Computed properties of Cs2FCl (P4/mbm)

Cs2FCl was built from Cs2FBr (P4/mbm; itself a randomly generated crystal) by replacing Br by Cl.

The geometry is from PBEsol (Quantum ESPRESSO, 45 Ry cutoff) under symmetry constraints. Single-point runs followed with the hybrid HSE06@PBE (GPAW). Values from the machine-learned potential SevenNet-0 and rSCAN (GPAW) follow a separate relaxation.

Computing times, on virtual CPUs of a shared server
Method | k-points | One run
PBEsol (Quantum ESPRESSO) | 3×3×6 | not given
rSCAN (GPAW) | 3×3×6 | 3.1 min on 2 CPUs
HSE06@PBE (GPAW) | 2×2×3 | 80 s on 2 CPUs
SevenNet-0 | n/a | under 1 s on 1 CPU
One run is the wall time to compute the 8-atom cell from scratch, at fixed geometry with those k-points, plus any analysis of its bands, orbitals and charges, which differs between methods.

A machine-learned potential finds that this structure, once disturbed, distorts and gains at least 35 meV per atom.

The crystal is tetragonal (P4/mbm). Its primitive cell in POSCAR format:
Cs2FCl
1.0
7.9339 0 0
0 7.9339 0
0 0 3.9061
F Cl Cs
2 2 4
Direct
0 0.5 0
0.5 0 0
0 0 0
0.5 0.5 0
0.3162 0.8162 0.5
0.1838 0.3162 0.5
0.8162 0.6838 0.5
0.6838 0.1838 0.5

Cs has 4 Cl at 3.50 and 2 F at 2.84 Å.

Property | Method and value
Band gap (eV) | PBEsol gives 4.79, HSE06@PBE gives 6.27, rSCAN gives 5.45
Formation energy (eV/atom) | PBEsol gives −2.296, SevenNet-0 gives −2.239
Volume per atom (Å³) | PBEsol gives 30.73, SevenNet-0 gives 34.43, rSCAN gives 32.03
Bulk modulus (GPa) | SevenNet-0 gives 12
Shear modulus (GPa) | SevenNet-0 gives 4
Debye temperature from elasticity (K) | SevenNet-0 gives 102
Highest TO phonon at Γ (cm⁻¹) | PBEsol gives 214, SevenNet-0 gives 199

In PBEsol the gap is direct; the valence edge is mainly Cl p. Local-orbital vdW-DF-C09 in the program SIESTA disagrees on the Debye temperature from elasticity, giving 176 K.

At 0 K, PBEsol finds a vibration that is very soft or unstable, though local-orbital vdW-DF-C09 in the program SIESTA finds no imaginary vibration at the zone centre.